Relaxed crystal structures

YHSe (P-6m2), relaxed in HSE06:
{"group": "P-6m2", "cell": {"a": 3.829, "c": 3.9}, "sites": [["Y", "1a", 0, 0, 0], ["H", "1c", "1/3", "2/3", 0], ["Se", "1f", "2/3", "1/3", 0.5]]}

YHTe (P-6m2), relaxed in HSE06:
{"group": "P-6m2", "cell": {"a": 3.992, "c": 4.205}, "sites": [["Y", "1a", 0, 0, 0], ["H", "1c", "1/3", "2/3", 0], ["Te", "1f", "2/3", "1/3", 0.5]]}

YPtP (P-6m2), relaxed in HSE06:
{"group": "P-6m2", "cell": {"a": 4.109, "c": 3.865}, "sites": [["Pt", "1a", 0, 0, 0], ["P", "1c", "1/3", "2/3", 0], ["Y", "1f", "2/3", "1/3", 0.5]]}

YHPo (P-6m2), relaxed in HSE06:
{"group": "P-6m2", "cell": {"a": 4.056, "c": 4.338}, "sites": [["Y", "1a", 0, 0, 0], ["H", "1c", "1/3", "2/3", 0], ["Po", "1f", "2/3", "1/3", 0.5]]}

YSeF (P-6m2), relaxed in HSE06:
{"group": "P-6m2", "cell": {"a": 3.968, "c": 4.002}, "sites": [["Y", "1a", 0, 0, 0], ["F", "1c", "1/3", "2/3", 0], ["Se", "1f", "2/3", "1/3", 0.5]]}

LiYC (P-6m2), relaxed in HSE06:
{"group": "P-6m2", "cell": {"a": 3.642, "c": 3.511}, "sites": [["Li", "1a", 0, 0, 0], ["C", "1c", "1/3", "2/3", 0], ["Y", "1f", "2/3", "1/3", 0.5]]}

LiYC (P4/nmm), relaxed in HSE06:
{"group": "P4/nmm", "origin": 2, "cell": {"a": 3.658, "c": 6.087}, "sites": [["Li", "2a", 0.75, 0.25, 0], ["Y", "2c", 0.25, 0.25, 0.665], ["C", "2c", 0.25, 0.25, 0.2555]]}

YHS (P-6m2), relaxed in HSE06:
{"group": "P-6m2", "cell": {"a": 3.735, "c": 3.731}, "sites": [["Y", "1a", 0, 0, 0], ["H", "1c", "1/3", "2/3", 0], ["S", "1f", "2/3", "1/3", 0.5]]}
